Computed properties of At2Br (C2)

The starting structure is a guess, made by putting other elements into another crystal's structure, with its cell estimated from like compounds, by learned potentials and a fit to DFT's volumes.

Method
Structure relaxed by r2SCAN+D3(BJ) in our DFT code. Also run on that structure: the hybrid HISS (our DFT code). Relaxed separately: rVV10 (our DFT code).

Computing times, on virtual CPUs of a shared AMD EPYC server
Method | k-points | One run
r2SCAN+D3(BJ) (our DFT code) | 7×7×2 | 2.5 min on 1 CPU
r2SCAN+D3(BJ) (VASP) | 7×7×2 | not given
rVV10 (our DFT code) | 7×7×2 | 2 min on 1 CPU
r2SCAN+rVV10 (VASP) | 7×7×2 | not given
mTASK (VASP) | 7×7×2 | not given
HISS (our DFT code) | 4×4×1 | 2.1 min on 2 CPUs
One run is the wall time to compute the 6-atom cell from scratch, at fixed geometry with those k-points, plus any analysis of its bands, orbitals and charges, which differs between methods.

The formation energy's elemental references include the Br2 molecule. Spin-orbit coupling splits the 6p bands of At by 2 eV or more, so the gaps, masses and densities of states of a method without it are rough. HISS is a doubly range-separated hybrid on PBE, with exact exchange only at middle range.

Structure
The crystal is monoclinic (C2). Its primitive cell in POSCAR format:
At2Br
1.0
-2.3994 3.7859 0.0153
2.3994 3.7859 0.0153
0 -1.3771 -14.1697
Br At
2 4
Direct
0.8423 0.5006 0.3367
0.4994 0.1577 0.6633
0.9655 0.0345 0
0.631 0.369 0.5
0.4014 0.7229 0.1719
0.2771 0.5986 0.8281

Properties
Band gap (eV): r2SCAN+D3(BJ) gives 1.07, HISS gives 1.88, rVV10 gives 0.70
Formation energy (eV/atom): r2SCAN+D3(BJ) gives −0.451, rVV10 gives −0.393
Volume per atom (Å³): r2SCAN+D3(BJ) gives 42.89, rVV10 gives 41.91
Bulk modulus (GPa): rVV10 gives 15

In r2SCAN+D3(BJ) the valence edge is mainly At p; the conduction edge is mainly At p. The hybrid HSE06+D3(BJ) in our DFT code has no result, as it relaxes the crystal to another structure. The hybrid HSE06+D3(BJ) in the program VASP has no result, as it relaxes the crystal to another structure.

Stability
At 0 K, r2SCAN+D3(BJ) finds no imaginary vibration at the zone centre.